Relaxed surfaces of La2C2N (C2/m)

Miller indices refer to the conventional cell with roughly a = 7.0 Å, b = 3.8 Å, c = 14.7 Å, beta = 115.5°. A slab's termination, or an adsorbate's site, needn't be the most stable one. Unless it was free, the lattice is the bulk crystal's, which may come from another functional.

A (112) slab with La2 beyond the crystal's formula (C16La18N8), relaxed in r2SCAN+rVV10:
42
Lattice="3.9733 0 0 2.0138 16.445 0 0 0 26.5607" pbc="T T F"
C 4.094 14.977 7.848
C 3.155 14.079 7.874
La 5.283 12.505 8.05
La 3.91 0.144 8.057
N 2.582 2.379 8.294
La 0.552 3.716 8.251
N 5.389 12.225 10.315
C 1.358 8.583 10.372
N 0.587 4.121 10.55
C 4.473 7.647 10.479
La 3.22 10.372 10.541
C 0.465 0.392 10.638
La 3.659 14.225 10.709
C 5.535 15.907 10.665
La 2.34 2.115 10.798
La 2.602 5.894 10.824
C 2.711 9.694 13.106
C 3.587 10.664 13.088
La 4.828 7.983 13.218
La 5.439 12.427 13.203
La 0.53 4.155 13.343
N 2.679 6.069 13.28
N 3.686 14.291 13.28
La 5.907 16.156 13.357
C 1.771 1.473 13.472
C 2.648 2.443 13.455
La 2.756 6.243 15.737
La 3.018 10.023 15.762
C 4.893 11.746 15.923
C 1.837 12.675 15.896
La 3.713 14.357 15.851
La 2.138 1.766 16.02
N 4.771 8.016 16.011
C 0.886 4.49 16.082
C 4 3.555 16.189
N 5.956 16.357 16.246
La 4.806 8.421 18.309
N 2.776 9.758 18.266
La 5.422 11.993 18.504
La 2.089 16.077 18.511
C 3.278 13.605 18.713
C 4.218 14.503 18.687
